Relaxed structures: P-62m TaN(10-10) on Pna21 ZnSiN2(120)

4 cells of TaN(10-10) on 1 of ZnSiN2(120), with [1-210] along [001]; the film is strained by +4.8% and −3.4% in the plane and +0.3% along its normal. The learned potential PET-MAD placed the film on the substrate, for up to three pairs of terminations. DFT then relaxed up to 6 Å on each side of the interface, with the rest of the substrate held and the rest of the film rigid, and the same atoms of each slab alone.

The interface (92 N, 28 Si, 36 Ta and 28 Zn atoms), relaxed in r2SCAN+rVV10:
184
Lattice="5.0186 0 0 0 12.1801 0 0 0 44.8" pbc="T T F"
N 3.226 1.043 6.985
N 2.989 9.903 7.11
N 3.272 4.251 7.335
Zn 4.835 10.135 7.375
Si 4.744 1.057 7.527
N 2.982 7.072 7.464
Zn 4.889 7.108 7.482
Si 4.874 4.069 7.571
Zn 2.453 11.614 7.768
N 0.506 2.55 7.881
Zn 2.483 2.528 7.97
N 0.78 5.401 7.977
Si 2.527 5.587 8.111
Si 2.53 8.623 8.093
N 0.499 11.882 8.194
N 0.771 8.619 8.326
N 3.276 8.717 9.715
N 2.964 5.449 9.827
Si 5.004 8.747 9.889
Si 5.011 11.761 9.9
Zn 4.992 2.558 10.032
Zn 4.989 5.671 9.982
N 3.297 11.938 9.962
N 2.98 2.573 10.095
N 0.497 10.257 10.598
N 0.783 0.885 10.732
Si 2.529 1.035 10.805
Si 2.513 4.092 10.815
Zn 2.518 7.208 10.787
Zn 2.534 10.252 10.765
N 0.488 7.387 10.873
N 0.766 4.111 10.998
N 3.28 4.243 12.367
N 2.985 0.962 12.503
Zn 0 1.159 12.585
Si 5.015 4.251 12.553
Si 5.015 7.296 12.552
N 3.28 7.456 12.647
Zn 0 10.291 12.579
N 2.985 10.27 12.791
N 0.476 5.775 13.265
N 0.771 8.589 13.409
Zn 2.51 2.705 13.472
Zn 2.51 5.754 13.477
Si 2.506 8.749 13.504
Si 2.506 11.793 13.503
N 0.476 2.902 13.553
N 0.771 11.801 13.689
N 3.28 11.934 15.048
Si 5.015 2.806 15.233
N 2.985 8.653 15.183
Si 5.015 11.942 15.234
N 3.28 2.966 15.328
Zn 0 5.801 15.259
Zn 0 8.85 15.265
N 2.985 5.78 15.472
N 0.476 1.286 15.946
N 0.771 4.099 16.089
Zn 2.51 1.264 16.158
Si 2.506 4.26 16.185
Si 2.506 7.304 16.184
Zn 2.51 10.396 16.152
N 0.476 10.593 16.234
N 0.771 7.312 16.37
N 3.28 7.445 17.728
Zn 0 1.312 17.94
N 2.985 4.164 17.864
Zn 0 4.361 17.946
Si 5.015 7.453 17.914
Si 5.015 10.497 17.913
N 3.28 10.657 18.009
N 2.985 1.291 18.152
N 0.476 8.976 18.627
Zn 2.51 5.907 18.833
Zn 2.51 8.955 18.839
N 0.771 11.79 18.77
Si 2.506 2.814 18.864
N 0.476 6.104 18.915
Si 2.506 11.95 18.865
N 0.771 2.822 19.05
N 3.28 2.956 20.411
N 2.995 11.866 20.54
Si 5.016 2.963 20.595
Si 5.017 6.011 20.596
Zn 0.005 9.002 20.618
Zn 0 12.07 20.61
N 3.28 6.163 20.69
N 2.99 8.974 20.834
N 0.481 4.484 21.305
N 0.772 7.306 21.444
Zn 2.517 1.422 21.522
Zn 2.512 4.469 21.525
Si 2.513 10.507 21.53
N 0.483 1.62 21.606
Si 2.508 7.454 21.563
N 0.775 10.546 21.677
N 3.293 10.644 23.07
N 2.995 7.343 23.244
Si 0.012 10.641 23.226
Si 0.006 1.508 23.283
Zn 5.006 4.499 23.274
Zn 5.001 7.57 23.305
N 3.295 1.692 23.38
N 2.999 4.492 23.515
N 0.502 12.16 23.993
N 0.806 2.806 24.146
Si 2.49 6 24.247
Zn 2.527 9.095 24.2
N 0.526 9.306 24.162
Zn 2.536 12.136 24.202
Si 2.554 2.989 24.263
N 0.769 6.008 24.27
N 3.069 2.976 25.94
N 3.083 6.075 25.907
Ta 0.056 0.029 26.12
Ta 0.087 2.902 26.118
Ta 0.094 6.065 26.118
Ta 0.066 9.089 26.104
N 3.111 9.117 26.078
N 3.107 12.127 26.083
Ta 2.598 4.525 27.441
Ta 2.599 1.461 27.488
Ta 2.616 7.591 27.466
Ta 2.615 10.614 27.501
N 1.087 3.009 27.829
N 1.105 6.052 27.832
N 1.096 9.1 27.838
N 1.085 12.12 27.84
N 3.582 3.003 28.706
N 3.592 6.051 28.7
N 3.591 9.084 28.753
N 3.586 12.142 28.756
Ta 0.087 1.479 29.038
Ta 0.083 4.527 29.025
Ta 0.092 7.571 29.043
Ta 0.087 10.612 29.051
N 0.605 3.008 30.521
Ta 2.611 3.005 30.502
N 0.608 6.042 30.521
Ta 2.614 6.042 30.495
N 0.604 9.091 30.532
Ta 2.606 9.089 30.515
N 0.602 12.143 30.531
Ta 2.604 12.137 30.521
Ta 0.084 1.484 32.006
Ta 0.084 4.529 32.006
Ta 0.084 7.574 32.006
Ta 0.084 10.619 32.006
N 3.565 2.996 32.29
N 3.565 6.041 32.29
N 3.565 9.086 32.29
N 3.565 12.131 32.29
N 1.057 2.993 33.231
N 1.057 6.038 33.231
N 1.057 9.083 33.231
N 1.057 12.128 33.231
Ta 2.59 1.475 33.519
Ta 2.59 4.52 33.519
Ta 2.59 7.565 33.519
Ta 2.59 10.61 33.519
Ta 0.105 2.994 34.999
N 3.112 2.997 35.03
Ta 0.105 6.039 34.999
N 3.112 6.042 35.03
Ta 0.105 9.084 34.999
N 3.112 9.087 35.03
Ta 0.105 12.129 34.999
N 3.112 12.132 35.03
Ta 2.547 1.476 36.511
Ta 2.547 4.521 36.511
Ta 2.547 7.566 36.511
Ta 2.547 10.611 36.511
N 1.02 2.998 36.879
N 1.02 6.043 36.879
N 1.02 9.088 36.879
N 1.02 12.133 36.879
Ta 4.888 1.482 37.767
N 3.495 2.998 37.831
Ta 4.888 4.527 37.767
N 3.495 6.043 37.831
Ta 4.888 7.572 37.767
N 3.495 9.088 37.831
Ta 4.888 10.617 37.767
N 3.495 12.133 37.831

The strained slab of P-62m TaN(10-10) alone (36 N and 36 Ta atoms), relaxed in r2SCAN+rVV10:
72
Lattice="5.0186 0 0 0 12.1801 0 0 0 25.6" pbc="T T F"
Ta 0.115 3.01 6.947
Ta 0.115 6.055 6.947
Ta 0.115 9.1 6.947
Ta 0.115 12.145 6.947
N 3.226 3.01 7.016
N 3.226 6.055 7.016
N 3.226 9.1 7.016
N 3.226 12.145 7.016
Ta 2.698 1.488 8.372
Ta 2.698 4.533 8.372
Ta 2.698 7.578 8.372
Ta 2.698 10.623 8.372
N 1.089 3.01 8.664
N 1.089 6.056 8.664
N 1.089 9.101 8.664
N 1.089 12.146 8.664
N 3.623 3.01 9.683
N 3.623 6.055 9.683
N 3.623 9.1 9.683
N 3.623 12.145 9.683
Ta 0.132 1.488 9.929
Ta 0.132 4.533 9.929
Ta 0.132 7.578 9.929
Ta 0.132 10.623 9.929
N 0.662 3.011 11.423
Ta 2.66 3.008 11.438
N 0.662 6.056 11.423
Ta 2.66 6.053 11.438
N 0.662 9.101 11.423
Ta 2.66 9.098 11.438
N 0.662 12.146 11.423
Ta 2.66 12.143 11.438
Ta 0.15 1.491 12.919
Ta 0.15 4.536 12.919
Ta 0.15 7.582 12.919
Ta 0.15 10.627 12.919
N 3.631 3.003 13.203
N 3.631 6.048 13.203
N 3.631 9.093 13.203
N 3.631 12.138 13.203
N 1.122 3.001 14.143
N 1.122 6.046 14.143
N 1.122 9.091 14.143
N 1.122 12.136 14.143
Ta 2.656 1.483 14.431
Ta 2.656 4.528 14.431
Ta 2.656 7.573 14.431
Ta 2.656 10.618 14.431
Ta 0.171 3.001 15.912
N 3.178 3.005 15.942
Ta 0.171 6.046 15.912
N 3.178 6.05 15.942
Ta 0.171 9.091 15.912
N 3.178 9.095 15.942
Ta 0.171 12.136 15.912
N 3.178 12.14 15.942
Ta 2.612 1.484 17.424
Ta 2.612 4.529 17.424
Ta 2.612 7.574 17.424
Ta 2.612 10.619 17.424
N 1.086 3.005 17.791
N 1.086 6.05 17.791
N 1.086 9.095 17.791
N 1.086 12.14 17.791
Ta 4.954 1.489 18.679
N 3.56 3.006 18.744
Ta 4.954 4.534 18.679
N 3.56 6.051 18.744
Ta 4.954 7.579 18.679
N 3.56 9.096 18.744
Ta 4.954 10.624 18.679
N 3.56 12.141 18.744

The interface (92 N, 28 Si, 36 Ta and 28 Zn atoms), relaxed in r2SCAN+rVV10:
184
Lattice="5.0186 0 0 0 12.1801 0 0 0 44.8" pbc="T T F"
N 3.226 1.043 6.944
N 2.989 9.903 7.069
N 3.272 4.251 7.294
Zn 4.835 10.135 7.333
N 2.982 7.072 7.422
Zn 4.889 7.108 7.44
Si 4.744 1.057 7.485
Si 4.874 4.069 7.53
Zn 2.453 11.614 7.727
N 0.506 2.55 7.839
Zn 2.483 2.528 7.929
N 0.78 5.401 7.936
Si 2.527 5.587 8.069
Si 2.53 8.623 8.052
N 0.499 11.882 8.152
N 0.771 8.619 8.284
N 3.276 8.717 9.674
N 2.964 5.449 9.786
Si 5.004 8.747 9.847
Zn 4.989 5.671 9.94
Si 5.011 11.761 9.859
N 3.297 11.938 9.921
Zn 4.992 2.558 9.99
N 2.98 2.573 10.053
N 0.497 10.257 10.556
N 0.783 0.885 10.691
Zn 2.518 7.208 10.745
Zn 2.534 10.252 10.724
Si 2.529 1.035 10.763
Si 2.513 4.092 10.774
N 0.488 7.387 10.832
N 0.766 4.111 10.956
N 3.28 4.243 12.325
N 2.985 0.962 12.461
Zn 0 1.159 12.543
Si 5.015 4.251 12.511
Si 5.015 7.296 12.511
Zn 0 10.291 12.537
N 3.28 7.456 12.606
N 2.985 10.27 12.749
N 0.476 5.775 13.224
Zn 2.51 2.705 13.43
Zn 2.51 5.754 13.436
N 0.771 8.589 13.367
N 0.476 2.902 13.512
Si 2.506 8.749 13.462
Si 2.506 11.793 13.461
N 0.771 11.801 13.648
N 3.28 11.934 15.006
N 2.985 8.653 15.142
Si 5.015 2.806 15.191
Zn 0 5.801 15.218
Zn 0 8.85 15.224
Si 5.015 11.942 15.192
N 3.28 2.966 15.286
N 2.985 5.78 15.43
N 0.476 1.286 15.904
N 0.771 4.099 16.048
Zn 2.51 1.264 16.116
Si 2.506 4.26 16.143
Si 2.506 7.304 16.142
Zn 2.51 10.396 16.11
N 0.476 10.593 16.192
N 0.771 7.312 16.328
N 3.28 7.445 17.687
N 2.985 4.164 17.822
Zn 0 1.312 17.898
Zn 0 4.361 17.904
Si 5.015 7.453 17.873
Si 5.015 10.497 17.872
N 3.28 10.657 17.967
N 2.985 1.291 18.11
N 0.476 8.976 18.585
N 0.771 11.79 18.728
Si 2.506 2.814 18.823
Zn 2.51 5.907 18.791
Zn 2.51 8.955 18.797
Si 2.506 11.95 18.824
N 0.476 6.104 18.873
N 0.771 2.822 19.009
N 3.274 2.955 20.372
Si 5.007 2.965 20.547
Si 4.996 6.017 20.537
N 2.986 11.865 20.504
N 3.264 6.172 20.648
Zn 5.005 9.017 20.564
Zn 5.012 12.066 20.575
N 2.975 8.978 20.793
N 0.468 4.493 21.249
N 0.75 7.312 21.389
Zn 2.516 1.418 21.503
Zn 2.498 4.47 21.488
Si 2.488 7.461 21.526
Si 2.51 10.509 21.508
N 0.482 1.632 21.575
N 0.769 10.539 21.66
N 3.278 10.648 23.043
Si 5.003 1.535 23.232
Zn 4.957 4.568 23.159
N 2.938 7.352 23.205
Zn 4.949 7.557 23.178
Si 5.009 10.633 23.19
N 3.272 1.708 23.351
N 2.931 4.512 23.461
N 0.483 12.173 24.019
N 0.754 2.812 24.232
N 0.473 9.316 24.24
Si 2.541 3.009 24.289
Si 2.455 6.019 24.275
Zn 2.481 9.096 24.271
Zn 2.512 12.138 24.274
N 0.708 6.041 24.379
N 3.375 3.02 25.838
N 3.365 6.088 25.798
Ta 0.014 4.544 25.881
Ta 0.002 7.617 25.89
Ta 5.013 1.445 25.974
N 3.445 9.11 26.012
Ta 4.995 10.605 25.957
N 3.465 12.104 26.021
N 0.947 3.017 27.025
N 0.939 6.066 27.036
N 0.975 9.091 27.041
N 0.988 12.127 27.034
Ta 2.499 1.469 27.291
Ta 2.48 4.54 27.253
Ta 2.498 7.59 27.275
Ta 2.508 10.61 27.32
Ta 0.021 3.007 28.811
N 3.041 3.014 28.753
Ta 0.015 6.058 28.811
N 3.036 6.055 28.75
Ta 0.024 9.102 28.821
N 3.043 9.09 28.794
Ta 0.032 12.137 28.824
N 3.051 12.139 28.796
Ta 2.536 1.487 30.267
Ta 2.534 4.531 30.255
Ta 2.534 7.572 30.268
Ta 2.535 10.617 30.282
N 1.011 3.013 30.57
N 1.009 6.052 30.57
N 1.01 9.096 30.577
N 1.013 12.148 30.579
N 3.511 3.001 31.507
N 3.511 6.046 31.507
N 3.511 9.091 31.507
N 3.511 12.136 31.507
Ta 0.029 1.491 31.788
Ta 0.029 4.536 31.788
Ta 0.029 7.581 31.788
Ta 0.029 10.626 31.788
N 0.551 3.01 33.309
Ta 2.543 3.009 33.279
N 0.551 6.055 33.309
Ta 2.543 6.054 33.279
N 0.551 9.1 33.309
Ta 2.543 9.099 33.279
N 0.551 12.145 33.309
Ta 2.543 12.144 33.279
Ta 0.001 1.489 34.794
Ta 0.001 4.534 34.794
Ta 0.001 7.579 34.794
Ta 0.001 10.624 34.794
N 3.48 3.011 35.038
N 3.48 6.056 35.038
N 3.48 9.101 35.038
N 3.48 12.146 35.038
N 0.94 3.008 36.104
N 0.94 6.053 36.104
N 0.94 9.098 36.104
N 0.94 12.143 36.104
Ta 2.57 1.488 36.344
Ta 2.57 4.533 36.344
Ta 2.57 7.578 36.344
Ta 2.57 10.623 36.344
N 3.193 3.01 37.685
N 3.193 6.055 37.685
N 3.193 9.1 37.685
N 3.193 12.146 37.685
Ta 0.047 3.002 37.856
Ta 0.047 6.047 37.856
Ta 0.047 9.092 37.856
Ta 0.047 12.137 37.856

The strained slab of P-62m TaN(10-10) alone (36 N and 36 Ta atoms), relaxed in r2SCAN+rVV10:
72
Lattice="5.0186 0 0 0 12.1801 0 0 0 25.6" pbc="T T F"
Ta 4.878 1.499 6.884
Ta 4.878 4.544 6.884
Ta 4.878 7.589 6.884
Ta 4.878 10.634 6.884
N 3.495 3.021 6.972
N 3.495 6.066 6.972
N 3.495 9.111 6.972
N 3.495 12.156 6.972
N 0.991 3.021 7.831
N 0.991 6.066 7.831
N 0.991 9.111 7.831
N 0.991 12.156 7.831
Ta 2.488 1.499 8.206
Ta 2.488 4.544 8.206
Ta 2.488 7.589 8.206
Ta 2.488 10.634 8.206
N 3.009 3.02 9.694
Ta 5.014 3.022 9.656
N 3.009 6.065 9.694
Ta 5.014 6.067 9.656
N 3.009 9.111 9.694
Ta 5.014 9.112 9.656
N 3.009 12.156 9.694
Ta 5.014 12.157 9.656
Ta 2.477 1.497 11.185
Ta 2.477 4.542 11.185
Ta 2.477 7.587 11.185
Ta 2.477 10.632 11.185
N 0.944 3.023 11.444
N 0.944 6.068 11.444
N 0.944 9.113 11.444
N 0.944 12.158 11.444
N 3.455 3.015 12.396
N 3.455 6.06 12.396
N 3.455 9.105 12.396
N 3.455 12.15 12.396
Ta 4.991 1.505 12.678
Ta 4.991 4.55 12.678
Ta 4.991 7.595 12.678
Ta 4.991 10.64 12.678
N 0.494 3.024 14.199
Ta 2.486 3.023 14.169
N 0.494 6.069 14.199
Ta 2.486 6.068 14.169
N 0.494 9.114 14.199
Ta 2.486 9.113 14.169
N 0.494 12.159 14.199
Ta 2.486 12.158 14.169
Ta 4.963 1.502 15.684
Ta 4.963 4.547 15.684
Ta 4.963 7.592 15.684
Ta 4.963 10.637 15.684
N 3.424 3.024 15.928
N 3.424 6.069 15.928
N 3.424 9.114 15.928
N 3.424 12.159 15.928
N 0.883 3.021 16.994
N 0.883 6.066 16.994
N 0.883 9.111 16.994
N 0.883 12.156 16.994
Ta 2.513 1.502 17.233
Ta 2.513 4.547 17.233
Ta 2.513 7.592 17.233
Ta 2.513 10.637 17.233
N 3.136 3.024 18.575
N 3.136 6.069 18.575
N 3.136 9.114 18.575
N 3.136 12.159 18.575
Ta 5.009 3.015 18.746
Ta 5.009 6.061 18.746
Ta 5.009 9.105 18.746
Ta 5.009 12.15 18.746

The interface (92 N, 28 Si, 36 Ta and 28 Zn atoms), relaxed in r2SCAN+rVV10:
184
Lattice="5.0186 0 0 0 12.1801 0 0 0 44.8" pbc="T T F"
N 3.226 1.043 6.713
N 2.989 9.903 6.839
N 3.272 4.251 7.063
Zn 4.835 10.135 7.103
N 2.982 7.072 7.192
Zn 4.889 7.108 7.21
Si 4.744 1.057 7.255
Si 4.874 4.069 7.3
Zn 2.453 11.614 7.496
N 0.506 2.55 7.609
Zn 2.483 2.528 7.699
N 0.78 5.401 7.706
Si 2.527 5.587 7.839
Si 2.53 8.623 7.821
N 0.499 11.882 7.922
N 0.771 8.619 8.054
N 3.276 8.717 9.444
N 2.964 5.449 9.556
Si 5.004 8.747 9.617
Si 5.011 11.761 9.629
Zn 4.989 5.671 9.71
N 3.297 11.938 9.69
N 2.98 2.573 9.823
Zn 4.992 2.558 9.76
N 0.497 10.257 10.326
N 0.783 0.885 10.461
Si 2.529 1.035 10.533
Si 2.513 4.092 10.543
Zn 2.518 7.208 10.515
Zn 2.534 10.252 10.493
N 0.488 7.387 10.602
N 0.766 4.111 10.726
N 3.28 4.243 12.095
N 2.985 0.962 12.231
Zn 0 1.159 12.313
Si 5.015 4.251 12.281
Si 5.015 7.296 12.28
Zn 0 10.291 12.307
N 3.28 7.456 12.376
N 2.985 10.27 12.519
N 0.476 5.775 12.993
N 0.771 8.589 13.137
Zn 2.51 2.705 13.2
Zn 2.51 5.754 13.206
Si 2.506 8.749 13.232
Si 2.506 11.793 13.231
N 0.476 2.902 13.282
N 0.771 11.801 13.417
N 3.28 11.934 14.776
N 2.985 8.653 14.912
Si 5.015 2.806 14.961
Zn 0 5.801 14.988
Zn 0 8.85 14.993
Si 5.015 11.942 14.962
N 3.28 2.966 15.056
N 2.985 5.78 15.2
N 0.476 1.286 15.674
N 0.771 4.099 15.817
Zn 2.51 1.264 15.886
Si 2.506 4.26 15.913
Si 2.506 7.304 15.912
Zn 2.51 10.396 15.88
N 0.476 10.593 15.962
N 0.771 7.312 16.098
N 3.28 7.445 17.456
N 2.985 4.164 17.592
Si 5.015 7.453 17.643
Si 5.015 10.497 17.642
Zn 0 1.312 17.668
Zn 0 4.361 17.674
N 3.28 10.657 17.737
N 2.985 1.291 17.88
N 0.476 8.976 18.355
N 0.771 11.79 18.498
Si 2.506 2.814 18.593
Zn 2.51 5.907 18.561
N 0.476 6.104 18.643
Zn 2.51 8.955 18.567
Si 2.506 11.95 18.593
N 0.771 2.822 18.779
N 3.283 2.954 20.131
Si 5.014 2.966 20.328
Si 4.997 6.016 20.32
Zn 5.017 9.008 20.349
N 3.003 11.857 20.264
N 3.264 6.168 20.402
Zn 0.013 12.057 20.363
N 2.983 8.966 20.546
N 0.455 4.494 21.05
Zn 2.534 1.41 21.236
Zn 2.492 4.467 21.217
N 0.747 7.303 21.196
Si 2.491 7.452 21.278
Si 2.534 10.498 21.263
N 0.511 1.639 21.352
N 0.796 10.521 21.451
N 3.323 10.631 22.782
N 2.955 7.341 22.945
Si 0.023 1.526 23.021
Zn 4.989 4.565 23.015
Zn 4.987 7.566 23.046
Si 0.033 10.632 23
N 3.304 1.697 23.057
N 2.912 4.502 23.17
N 0.524 12.179 23.778
Zn 2.495 9.105 23.925
Zn 2.52 12.135 23.912
Si 2.575 2.987 23.972
Si 2.494 6.004 23.99
N 0.796 2.774 24.069
N 0.531 9.346 24.09
N 0.77 6.032 24.312
N 3.473 3.006 25.448
N 3.458 6.061 25.426
N 3.484 9.049 25.576
N 3.516 12.089 25.57
Ta 4.933 4.539 25.825
Ta 4.909 7.566 25.827
Ta 4.896 1.439 25.872
Ta 4.871 10.562 25.856
N 0.45 3.004 27.219
Ta 2.462 2.987 27.227
N 0.451 6.034 27.233
Ta 2.465 6.029 27.224
N 0.455 9.054 27.249
N 0.451 12.105 27.247
Ta 2.46 9.075 27.266
Ta 2.458 12.115 27.253
Ta 4.963 1.465 28.755
Ta 4.955 4.508 28.755
Ta 4.957 7.548 28.766
Ta 4.964 10.594 28.773
N 3.417 2.99 29.011
N 3.415 6.026 29.011
N 3.429 9.071 29.039
N 3.425 12.125 29.032
N 0.914 2.987 29.971
N 0.913 6.022 29.972
N 0.921 9.068 29.977
N 0.92 12.124 29.975
Ta 2.448 1.467 30.248
Ta 2.445 4.509 30.245
Ta 2.447 7.551 30.25
Ta 2.451 10.6 30.255
N 2.96 2.994 31.743
Ta 4.96 2.974 31.741
N 2.96 6.039 31.743
Ta 4.96 6.019 31.741
N 2.96 9.084 31.743
Ta 4.96 9.064 31.741
N 2.96 12.129 31.743
Ta 4.96 12.109 31.741
Ta 2.421 1.465 33.251
Ta 2.421 4.51 33.251
Ta 2.421 7.555 33.251
Ta 2.421 10.6 33.251
N 0.89 2.983 33.512
N 0.89 6.028 33.512
N 0.89 9.073 33.512
N 0.89 12.118 33.512
N 3.387 2.983 34.512
N 3.387 6.028 34.512
N 3.387 9.073 34.512
N 3.387 12.118 34.512
Ta 4.942 1.462 34.737
Ta 4.942 4.507 34.737
Ta 4.942 7.552 34.737
Ta 4.942 10.597 34.737
N 0.473 2.983 36.256
Ta 2.465 2.985 36.32
N 0.473 6.028 36.256
Ta 2.465 6.03 36.32
N 0.473 9.073 36.256
Ta 2.465 9.075 36.32
N 0.473 12.118 36.256
Ta 2.465 12.12 36.32
Ta 4.655 1.463 37.598
Ta 4.655 4.508 37.598
Ta 4.655 7.553 37.598
Ta 4.655 10.598 37.598
N 3.505 2.985 38.116
N 3.505 6.03 38.116
N 3.505 9.075 38.116
N 3.505 12.12 38.116

The strained slab of P-62m TaN(10-10) alone (36 N and 36 Ta atoms), relaxed in r2SCAN+rVV10:
72
Lattice="5.0186 0 0 0 12.1801 0 0 0 25.92" pbc="T T F"
N 3.798 3.001 6.593
N 3.798 6.046 6.593
N 3.798 9.091 6.593
N 3.798 12.136 6.593
Ta 4.876 1.479 7.141
Ta 4.877 4.524 7.141
Ta 4.877 7.569 7.141
Ta 4.877 10.614 7.141
Ta 2.573 3.002 8.337
Ta 2.573 6.047 8.337
Ta 2.573 9.092 8.337
Ta 2.573 12.137 8.337
N 0.585 3.001 8.54
N 0.585 6.046 8.54
N 0.585 9.091 8.54
N 0.585 12.136 8.54
Ta 0.015 1.478 9.993
Ta 0.015 4.523 9.993
Ta 0.015 7.568 9.993
Ta 0.015 10.613 9.993
N 3.449 3.002 10.177
N 3.449 6.047 10.177
N 3.449 9.092 10.177
N 3.449 12.137 10.177
N 0.981 3 11.201
N 0.981 6.045 11.201
N 0.981 9.09 11.201
N 0.981 12.135 11.201
Ta 2.506 1.481 11.455
Ta 2.506 4.526 11.455
Ta 2.506 7.571 11.455
Ta 2.506 10.616 11.455
N 3.018 3.011 12.957
Ta 5.017 2.991 12.956
Ta 5.017 6.036 12.956
N 3.018 6.056 12.957
N 3.018 9.101 12.957
Ta 5.017 9.081 12.956
N 3.018 12.146 12.957
Ta 5.017 12.126 12.956
Ta 2.479 1.481 14.466
Ta 2.479 4.526 14.466
Ta 2.479 7.572 14.466
Ta 2.479 10.617 14.466
N 0.948 3 14.726
N 0.948 6.045 14.726
N 0.948 9.09 14.726
N 0.948 12.135 14.726
N 3.445 3 15.726
N 3.445 6.045 15.726
N 3.445 9.09 15.726
N 3.445 12.135 15.726
Ta 5 1.479 15.951
Ta 5 4.524 15.951
Ta 5 7.569 15.951
Ta 5 10.614 15.951
N 0.531 3 17.471
Ta 2.522 3.001 17.535
N 0.531 6.045 17.471
Ta 2.522 6.046 17.535
N 0.531 9.09 17.471
Ta 2.522 9.091 17.535
N 0.531 12.135 17.471
Ta 2.522 12.136 17.535
Ta 4.713 1.479 18.812
Ta 4.713 4.524 18.812
Ta 4.713 7.569 18.812
Ta 4.713 10.614 18.812
N 3.563 3.001 19.331
N 3.563 6.046 19.331
N 3.563 9.091 19.331
N 3.563 12.136 19.331
